Relaxed surfaces of PtNiGe (Pnma)

Miller indices refer to the conventional cell with roughly a = 6.5 Å, b = 3.6 Å, c = 7.1 Å. A slab's termination, or an adsorbate's site, needn't be the most stable one. Unless it was free, the lattice is the bulk crystal's, which may come from another functional.

A (210) slab (12 Ge, 12 Ni and 12 Pt atoms), relaxed in RPBE:
36
Lattice="7.2222 0 0 0 9.7561 0 0 0 20.3929" pbc="T T F"
Ge 2.635 2.382 7.183
Ge 0.976 7.26 7.183
Pt 1.299 4.685 7.553
Pt 2.312 9.563 7.553
Ni 0.425 1.869 7.85
Ni 3.186 6.747 7.85
Ni 3.975 4.268 7.862
Ni 6.858 9.146 7.862
Pt 4.846 1.513 8.164
Ge 6.245 3.763 8.196
Pt 5.987 6.391 8.164
Ge 4.588 8.641 8.196
Ge 0.929 0.397 9.65
Ge 2.682 5.275 9.65
Pt 2.323 2.639 9.888
Pt 1.288 7.517 9.888
Ni 6.787 2.342 10.235
Ni 0.436 4.746 10.158
Ni 4.047 7.22 10.235
Ni 3.176 9.625 10.158
Pt 4.899 4.449 10.505
Pt 5.934 9.327 10.505
Ge 4.54 1.813 10.743
Ge 6.294 6.691 10.743
Pt 1.235 0.697 12.229
Ge 0.977 3.325 12.197
Pt 2.376 5.575 12.229
Ge 2.634 8.203 12.197
Ni 4.036 0.341 12.543
Ni 3.247 2.82 12.531
Ni 6.798 5.219 12.543
Ni 0.364 7.698 12.531
Pt 5.923 2.403 12.84
Pt 4.91 7.281 12.84
Ge 4.587 4.706 13.21
Ge 6.246 9.584 13.21

A (210) slab with O added as an adsorbate (12 Ge, 12 Ni, 1 O and 12 Pt atoms), relaxed in RPBE with the first 20 atoms held:
37
Lattice="7.2222 0 0 0 9.7561 0 0 0 20.3929" pbc="T T F"
Ge 2.635 2.382 5.933
Ge 0.976 7.26 5.933
Pt 1.299 4.685 6.303
Pt 2.312 9.563 6.303
Ni 0.425 1.869 6.6
Ni 3.975 4.268 6.612
Ni 3.186 6.747 6.6
Ni 6.858 9.146 6.612
Pt 4.846 1.513 6.914
Ge 6.245 3.763 6.946
Pt 5.987 6.391 6.914
Ge 4.588 8.641 6.946
Ge 0.929 0.397 8.4
Ge 2.682 5.275 8.4
Pt 2.323 2.639 8.638
Pt 1.288 7.517 8.638
Ni 0.436 4.746 8.908
Ni 3.176 9.625 8.908
Ni 6.787 2.342 8.985
Ni 4.047 7.22 8.985
Pt 5.983 9.285 9.343
Pt 4.896 4.471 9.36
Ge 4.55 1.792 9.489
Ge 6.304 6.682 9.487
Ge 0.971 3.229 10.891
Ge 2.653 8.232 10.879
Pt 1.184 0.6 11.017
Pt 2.442 5.51 11.006
Ni 4.051 0.33 11.311
Ni 3.214 2.709 11.302
Ni 6.748 5.176 11.352
Ni 0.417 7.616 11.471
Pt 5.924 2.367 11.606
Pt 4.889 7.319 11.556
Ge 4.552 4.598 12.022
Ge 6.223 9.553 12.048
O 0.808 6.041 12.391

A (210) slab with O added as an adsorbate (12 Ge, 12 Ni, 1 O and 12 Pt atoms), relaxed in RPBE with the first 20 atoms held:
37
Lattice="7.2222 0 0 0 9.7561 0 0 0 20.3929" pbc="T T F"
Ge 2.635 2.382 5.933
Ge 0.976 7.26 5.933
Pt 1.299 4.685 6.303
Pt 2.312 9.563 6.303
Ni 0.425 1.869 6.6
Ni 3.975 4.268 6.612
Ni 3.186 6.747 6.6
Ni 6.858 9.146 6.612
Pt 4.846 1.513 6.914
Ge 6.245 3.763 6.946
Pt 5.987 6.391 6.914
Ge 4.588 8.641 6.946
Ge 0.929 0.397 8.4
Ge 2.682 5.275 8.4
Pt 2.323 2.639 8.638
Pt 1.288 7.517 8.638
Ni 0.436 4.746 8.908
Ni 3.176 9.625 8.908
Ni 6.787 2.342 8.985
Ni 4.047 7.22 8.985
Pt 4.877 4.441 9.331
Pt 5.932 9.324 9.272
Ge 4.549 1.831 9.472
Ge 6.289 6.693 9.481
Ge 0.984 3.351 10.921
Pt 1.23 0.717 10.981
Pt 2.331 5.631 10.956
Ge 2.602 8.25 10.954
Ni 4.064 0.325 11.251
Ni 3.219 2.774 11.312
Ni 6.778 5.231 11.288
Ni 0.36 7.717 11.277
Pt 5.998 2.412 11.587
Pt 4.909 7.447 11.614
Ge 4.529 4.982 11.964
Ge 6.281 9.614 12.002
O 4.339 3.344 12.807
